Relaxed surfaces of BiPt3O4 (Pm-3n)

Miller indices refer to the conventional cell with roughly a = 5.8 Å. A slab's termination, or an adsorbate's site, needn't be the most stable one. Unless it was free, the lattice is the bulk crystal's, which may come from another functional.

A (310) slab (12 Bi, 48 O and 36 Pt atoms), relaxed in PBEsol with the first 34 atoms held:
96
Lattice="5.9009 0 0 0 18.6604 0 0 0 26.5893" pbc="T T F"
Pt 2.95 1.4 11.429
Pt 0 15.395 11.429
O 1.475 0 11.895
O 4.426 0 11.895
Pt 1.475 4.665 11.895
Pt 4.426 4.665 11.895
O 1.475 9.33 11.895
O 4.426 9.33 11.895
Pt 2.95 7.931 12.362
Pt 0 12.596 12.362
Bi 0 1.866 12.828
O 1.475 6.531 12.828
O 4.426 6.531 12.828
Bi 2.95 11.196 12.828
O 1.475 15.861 12.828
O 4.426 15.861 12.828
Pt 0 9.797 13.295
Pt 2.95 14.462 13.295
O 1.475 3.732 13.761
O 4.426 3.732 13.761
O 1.475 13.062 13.761
O 4.426 13.062 13.761
Pt 1.475 17.727 13.761
Pt 4.426 17.727 13.761
Pt 2.95 2.333 14.228
Pt 0 6.998 14.228
O 1.475 0.933 14.694
O 4.426 0.933 14.694
Bi 2.95 5.598 14.694
O 1.475 10.263 14.694
O 4.426 10.263 14.694
Bi 0 14.928 14.694
Pt 0 4.199 15.161
Pt 2.95 8.864 15.161
Pt 1.628 15.713 7.116
Pt 4.273 15.713 7.116
Bi 0 17.847 7.129
Bi 2.95 4.278 8.316
O 1.585 2.5 8.41
O 4.315 2.5 8.41
Bi 0 13.928 8.351
Pt 2.95 1.061 8.749
O 1.643 8.713 8.975
O 4.258 8.713 8.975
O 1.386 18.331 8.991
O 4.515 18.331 8.991
Bi 2.95 16.506 9.351
Pt 0 5.443 9.586
Pt 2.95 7.258 9.563
Pt 0 2.606 9.679
Pt 1.595 10.54 9.844
Pt 4.306 10.54 9.844
O 1.865 5.482 9.943
O 4.036 5.482 9.943
O 1.37 14.785 10.092
O 4.531 14.785 10.092
Bi 0 8.094 10.317
Pt 0 18.485 10.479
Pt 2.95 13.546 10.635
O 1.439 2.775 11.122
O 4.462 2.775 11.122
O 1.533 12.17 11.062
O 4.368 12.17 11.062
O 1.522 7.448 15.483
O 4.379 7.448 15.483
O 1.445 16.671 15.526
O 4.456 16.671 15.526
Pt 1.511 12.065 15.603
Pt 4.39 12.065 15.603
Pt 2.95 15.305 15.953
Pt 0 1.465 16.054
O 1.472 13.955 16.394
O 4.429 13.955 16.394
O 1.529 4.674 16.454
O 4.372 4.674 16.454
Pt 2.95 3.244 16.821
Bi 2.95 0.1 16.903
Pt 0 17.095 16.987
Bi 0 8.842 17.119
O 1.557 1.874 17.299
O 4.344 1.874 17.299
O 1.676 11.167 17.424
O 4.225 11.167 17.424
Pt 1.553 6.379 17.581
Pt 4.348 6.379 17.581
Pt 2.95 9.595 17.825
Pt 0 14.391 17.807
O 1.554 17.487 18.218
O 4.347 17.487 18.218
O 1.603 8.205 18.456
O 4.298 8.205 18.456
Pt 2.95 16.048 18.484
Pt 0 11.885 18.586
Bi 2.95 12.702 18.996
O 1.629 14.634 18.971
O 4.272 14.634 18.971

A (310) slab (12 Bi, 48 O and 36 Pt atoms), relaxed in PBEsol with the first 38 atoms held:
96
Lattice="5.9009 0 0 0 18.6604 0 0 0 25.6563" pbc="T T F"
O 1.475 0 10.962
O 4.426 0 10.962
Pt 1.475 4.665 10.962
Pt 4.426 4.665 10.962
O 1.475 9.33 10.962
O 4.426 9.33 10.962
Pt 2.95 7.931 11.429
Pt 0 12.596 11.429
Bi 0 1.866 11.895
O 1.475 6.531 11.895
O 4.426 6.531 11.895
Bi 2.95 11.196 11.895
O 1.475 15.861 11.895
O 4.426 15.861 11.895
Pt 0 9.797 12.362
Pt 2.95 14.462 12.362
O 1.475 3.732 12.828
O 4.426 3.732 12.828
O 1.475 13.062 12.828
O 4.426 13.062 12.828
Pt 1.475 17.727 12.828
Pt 4.426 17.727 12.828
Pt 2.95 2.333 13.295
Pt 0 6.998 13.295
O 1.475 0.933 13.761
O 4.426 0.933 13.761
Bi 2.95 5.598 13.761
O 1.475 10.263 13.761
O 4.426 10.263 13.761
Bi 0 14.928 13.761
Pt 0 4.199 14.228
Pt 2.95 8.864 14.228
O 1.475 7.464 14.694
O 4.426 7.464 14.694
Pt 1.475 12.129 14.694
Pt 4.426 12.129 14.694
O 1.475 16.794 14.694
O 4.426 16.794 14.694
Bi 3.51 3.534 6.869
Bi 0.024 11.569 7.158
O 4.595 1.736 7.36
O 1.807 2.035 7.503
Pt 1.032 13.85 7.553
Pt 3.069 0.568 8.015
Pt 5.394 4.634 8.215
O 1.405 8.477 8.161
O 4.274 8.479 8.269
O 4.414 17.763 8.341
O 1.606 17.864 8.341
Pt 0.17 2.235 8.678
Pt 2.812 7.189 8.787
Pt 1.435 10.335 8.993
Pt 4.359 10.373 8.997
O 1.383 5.698 9.187
O 1.441 14.819 9.241
O 4.304 5.947 9.286
O 4.327 14.864 9.283
Pt 0.045 18.247 9.572
Bi 5.865 7.667 9.681
Pt 2.925 13.5 9.746
Bi 3.026 16.703 9.709
O 4.36 12.107 10.136
O 4.505 2.698 10.2
O 1.466 2.751 10.193
O 1.527 12.047 10.173
Pt 5.86 15.312 10.546
Pt 2.971 1.412 10.583
Pt 0.041 1.483 15.11
Pt 2.93 15.382 15.073
O 1.541 4.688 15.52
O 4.374 4.747 15.483
O 4.435 14.043 15.464
O 1.396 14.097 15.456
Bi 2.875 0.091 15.948
Pt 2.976 3.294 15.91
Bi 0.035 9.127 15.975
Pt 5.856 17.208 16.084
O 1.574 1.93 16.374
O 4.459 1.975 16.415
O 1.597 10.847 16.37
O 4.518 11.096 16.469
Pt 1.542 6.421 16.659
Pt 4.466 6.459 16.664
Pt 3.089 9.605 16.869
Pt 5.731 14.559 16.979
O 4.295 17.591 17.315
O 1.487 17.692 17.315
O 1.627 8.316 17.388
Pt 0.507 12.16 17.441
O 4.496 8.317 17.495
Pt 2.832 16.226 17.641
Pt 4.869 2.944 18.103
O 4.094 14.76 18.153
O 1.306 15.059 18.296
Bi 5.877 5.225 18.499
Bi 2.391 13.26 18.787

A (211) slab (10 Bi, 40 O and 30 Pt atoms), relaxed in PBEsol with the first 24 atoms held:
80
Lattice="8.3452 0 0 0 10.2207 0 0 0 26.5053" pbc="T T F"
Pt 7.302 4.259 11.446
Pt 1.043 9.369 11.446
O 2.086 0.852 12.048
O 6.259 0.852 12.048
O 2.086 5.962 12.048
O 6.259 5.962 12.048
Pt 5.216 2.555 12.65
Pt 3.129 7.666 12.65
Bi 0 1.703 13.253
O 0 4.259 13.253
Pt 2.086 4.259 13.253
O 4.173 4.259 13.253
Bi 0 6.814 13.253
O 0 9.369 13.253
O 4.173 9.369 13.253
Pt 6.259 9.369 13.253
Pt 3.129 0.852 13.855
Pt 5.216 5.962 13.855
O 2.086 2.555 14.457
O 6.259 2.555 14.457
O 2.086 7.666 14.457
O 6.259 7.666 14.457
Pt 7.302 4.259 15.059
Pt 1.043 9.369 15.059
O 2.122 2.604 7.593
O 6.223 7.715 7.593
Pt 3.397 4.106 7.949
Pt 4.948 9.216 7.949
O 4.168 0.848 8.094
O 4.177 5.959 8.094
Bi 0.065 3.231 8.333
Bi 8.28 8.341 8.333
Pt 2.204 0.891 8.579
O 0.166 0.989 8.624
Pt 6.141 6.002 8.579
O 8.179 6.1 8.624
Pt 5.336 2.382 8.828
Pt 3.009 7.492 8.828
O 6.224 4.155 9.624
O 2.121 9.266 9.624
O 1.69 4.203 9.806
O 6.655 9.314 9.806
Pt 7.396 0.865 10.319
Pt 0.949 5.976 10.319
Bi 4.107 4.884 10.458
Bi 4.238 9.994 10.458
O 8.265 2.651 10.681
O 0.08 7.762 10.681
Pt 1.949 2.599 11.017
O 3.997 2.632 11.033
O 4.349 7.742 11.033
Pt 6.396 7.709 11.017
O 4.349 0.775 15.472
Pt 6.396 0.808 15.488
Pt 1.949 5.919 15.488
O 3.997 5.886 15.472
O 0.08 0.756 15.824
O 8.265 5.866 15.824
Bi 4.107 3.633 16.047
Bi 4.238 8.744 16.047
Pt 0.949 2.541 16.186
Pt 7.396 7.652 16.186
O 1.69 4.314 16.7
O 6.655 9.425 16.7
O 6.224 4.362 16.881
O 2.121 9.472 16.881
Pt 3.009 1.025 17.677
Pt 5.336 6.135 17.677
O 8.179 2.418 17.882
Pt 6.141 2.515 17.927
O 0.166 7.528 17.882
Pt 2.204 7.626 17.927
Bi 8.28 0.176 18.173
Bi 0.065 5.286 18.173
O 4.177 2.559 18.411
O 4.168 7.669 18.411
Pt 3.397 4.411 18.556
Pt 4.948 9.522 18.556
O 6.223 0.803 18.913
O 2.122 5.913 18.913

A (221) slab (12 Bi, 48 O and 36 Pt atoms), relaxed in PBEsol with the first 35 atoms held:
96
Lattice="8.3452 0 0 4.1726 12.5178 0 0 0 27.2454" pbc="T T F"
Bi 8.345 2.782 11.656
Pt 9.388 5.911 11.656
Pt 11.475 12.17 11.656
O 2.086 4.173 12.147
O 6.259 4.173 12.147
O 4.173 10.431 12.147
Pt 6.259 10.431 12.147
O 8.345 10.431 12.147
Pt 5.216 2.434 12.639
Bi 4.173 5.563 12.639
Pt 3.129 8.693 12.639
Pt 2.086 0.695 13.131
O 4.173 0.695 13.131
O 8.345 0.695 13.131
O 6.259 6.954 13.131
O 10.431 6.954 13.131
Pt 7.302 5.216 13.623
Bi 8.345 8.345 13.623
Pt 9.388 11.475 13.623
Pt 2.086 3.477 14.114
O 4.173 3.477 14.114
O 8.345 3.477 14.114
O 6.259 9.736 14.114
O 10.431 9.736 14.114
Pt 7.302 1.739 14.606
Pt 5.216 7.997 14.606
Bi 4.173 11.127 14.606
O 2.086 0 15.098
O 6.259 0 15.098
Pt 2.086 6.259 15.098
O 4.173 6.259 15.098
O 8.345 6.259 15.098
Bi 4.173 1.391 15.59
Pt 5.216 4.52 15.59
Pt 7.302 10.779 15.59
O 2.666 2.765 7.617
Bi 4.419 4.184 7.561
O 8.454 11.604 7.756
Pt 3.439 0.917 7.89
O 2.59 5.412 8.24
Pt 5.992 0.406 8.271
Bi 8.276 7.526 8.34
O 12.153 12.16 8.42
Pt 7.613 10.129 8.768
Pt 1.538 3.827 8.894
O 5.041 5.858 8.871
Pt 6.686 2.778 9.145
O 8.647 2.31 9.261
O 6.478 8.519 9.324
Bi 4.047 10.198 9.35
O 4.729 3.069 9.356
O 10.17 7.987 9.45
Pt 6.837 5.437 9.571
Pt 3.347 6.608 9.656
Pt 0.946 0.477 9.789
O 8.617 4.785 10.224
O 5.9 11.143 10.234
Bi 4.283 0.289 10.339
O 10.54 10.896 10.318
Pt 3.528 3.614 10.835
Pt 9.412 9.286 10.821
O 2.089 1.352 11.223
O 4.239 7.716 11.162
Pt 6.305 7.729 11.172
O 6.26 1.364 11.271
O 8.325 7.664 11.366
O 2.078 2.636 16.018
O 6.221 2.798 15.96
O 4.111 9.04 16.006
Pt 10.383 9.003 16.11
O 8.347 9.126 16.296
Pt 7.249 7.387 16.443
Pt 0.834 0.883 16.525
O 6.079 5.817 16.891
O 2.398 5.534 17.002
O 3.98 11.643 16.963
O 8.265 11.857 17.013
Bi 8.196 3.885 17.093
Pt 10.273 11.646 17.225
Pt 5.218 10.1 17.415
Pt 3.239 3.691 17.457
Bi 4.186 6.668 17.815
O 8.022 1.748 17.895
O 4.051 1.882 17.926
O 6.323 8.482 17.878
O 10.24 8.269 17.977
Pt 6.07 1.67 18.054
Pt 2.897 0.298 18.405
Pt 9.113 6.641 18.501
Bi 8.293 9.301 18.743
O 4.436 4.674 18.77
O 6.346 11.003 18.75
Pt 6.435 4.404 19.021
Pt 1.344 3.228 19.288
O 8.435 4.896 19.343
O 2.049 1.505 19.634

A (110) slab (6 Bi, 24 O and 18 Pt atoms), relaxed in PBEsol with the first 22 atoms held:
48
Lattice="5.9009 0 0 0 8.3452 0 0 0 26.9778" pbc="T T F"
Bi 0 0 11.403
O 1.475 2.086 11.403
O 4.426 2.086 11.403
Bi 2.95 4.173 11.403
O 1.475 6.259 11.403
O 4.426 6.259 11.403
Pt 2.95 1.043 12.446
Pt 0 3.129 12.446
O 1.475 0 13.489
O 4.426 0 13.489
O 1.475 4.173 13.489
O 4.426 4.173 13.489
Pt 1.475 6.259 13.489
Pt 4.426 6.259 13.489
Pt 0 1.043 14.532
Pt 2.95 3.129 14.532
Bi 2.95 0 15.575
O 1.475 2.086 15.575
O 4.426 2.086 15.575
Bi 0 4.173 15.575
O 1.475 6.259 15.575
O 4.426 6.259 15.575
Bi 2.95 0.109 7.286
O 1.598 6.644 7.483
O 4.302 6.644 7.483
Pt 2.95 5.478 8.446
Pt 0 7.494 8.384
O 1.58 0.245 9.125
O 4.321 0.245 9.125
Pt 1.497 2.282 9.075
Pt 4.404 2.282 9.075
O 1.555 4.288 9.358
O 4.346 4.288 9.358
Pt 0 5.242 10.319
Pt 2.95 7.484 10.394
Pt 0 7.484 16.584
Pt 2.95 5.242 16.659
O 1.396 4.288 17.62
O 4.505 4.288 17.62
O 1.37 0.245 17.853
O 4.531 0.245 17.853
Pt 1.454 2.282 17.903
Pt 4.447 2.282 17.903
Pt 0 5.478 18.532
Pt 2.95 7.494 18.594
O 1.352 6.644 19.495
O 4.549 6.644 19.495
Bi 0 0.109 19.692
